Relaxed structures from a DFT study of the reaction MoOF4* → MoF4* + O* on Mo(110) precovered with 8.0 O per nm²

They can include metastable forms and reference structures, such as a clean host or a free molecule. Learned potentials proposed many of the starting structures, and made any amorphous part.

A slab (Mo64O9), relaxed in rev-vdW-DF2 with the first 32 atoms held:
73
Lattice="10.9074 0 0 -3.6358 10.2836 0 0 0 22.5" pbc="T T F"
Mo 0 0 6
Mo 2.727 0 6
Mo 5.454 0 6
Mo 8.181 0 6
Mo -0.909 2.571 6
Mo 1.818 2.571 6
Mo 4.545 2.571 6
Mo 7.272 2.571 6
Mo -1.818 5.142 6
Mo 0.909 5.142 6
Mo 3.636 5.142 6
Mo 6.363 5.142 6
Mo -2.727 7.713 6
Mo 0 7.713 6
Mo 2.727 7.713 6
Mo 5.454 7.713 6
Mo 0.909 1.285 8.226
Mo 3.636 1.285 8.226
Mo 6.363 1.285 8.226
Mo 9.089 1.285 8.226
Mo 0 3.856 8.226
Mo 2.727 3.856 8.226
Mo 5.454 3.856 8.226
Mo 8.181 3.856 8.226
Mo -0.909 6.427 8.226
Mo 1.818 6.427 8.226
Mo 4.545 6.427 8.226
Mo 7.272 6.427 8.226
Mo -1.818 8.998 8.226
Mo 0.909 8.998 8.226
Mo 3.636 8.998 8.226
Mo 6.363 8.998 8.226
Mo -1.791 5.142 10.432
Mo 0.933 5.131 10.431
Mo 6.378 5.143 10.447
Mo 0.011 7.681 10.425
Mo 5.458 7.699 10.436
Mo -0.875 2.571 10.493
Mo 1.817 2.582 10.466
Mo 4.554 2.569 10.489
Mo 7.308 2.562 10.502
Mo 3.636 5.148 10.47
Mo 2.732 7.691 10.489
Mo 8.178 7.711 10.459
Mo -3.62 10.276 10.482
Mo -0.915 10.271 10.456
Mo 1.83 10.259 10.503
Mo 4.567 10.256 10.492
Mo -0.899 6.417 12.547
Mo 7.285 6.359 12.569
Mo -1.7 8.935 12.6
Mo 6.476 1.227 12.741
Mo 9.146 1.178 12.736
Mo 3.674 1.329 12.663
Mo 5.442 3.777 12.67
Mo 8.122 3.833 12.688
Mo -0.057 3.857 12.683
Mo 2.671 3.915 12.74
Mo 4.639 6.345 12.663
Mo 1.773 6.486 12.699
Mo 3.808 8.909 12.73
Mo 6.463 8.908 12.671
Mo 0.93 9.072 12.678
Mo 1.093 1.264 12.795
O 9.485 2.853 13.836
O 3.196 5.585 13.843
O 2.29 8.098 13.835
O -3.088 9.888 13.828
O 7.799 0.253 13.924
O 4.967 0.393 13.874
O 1.269 2.905 13.896
O 4.024 2.943 13.879
O 6.757 2.918 13.902
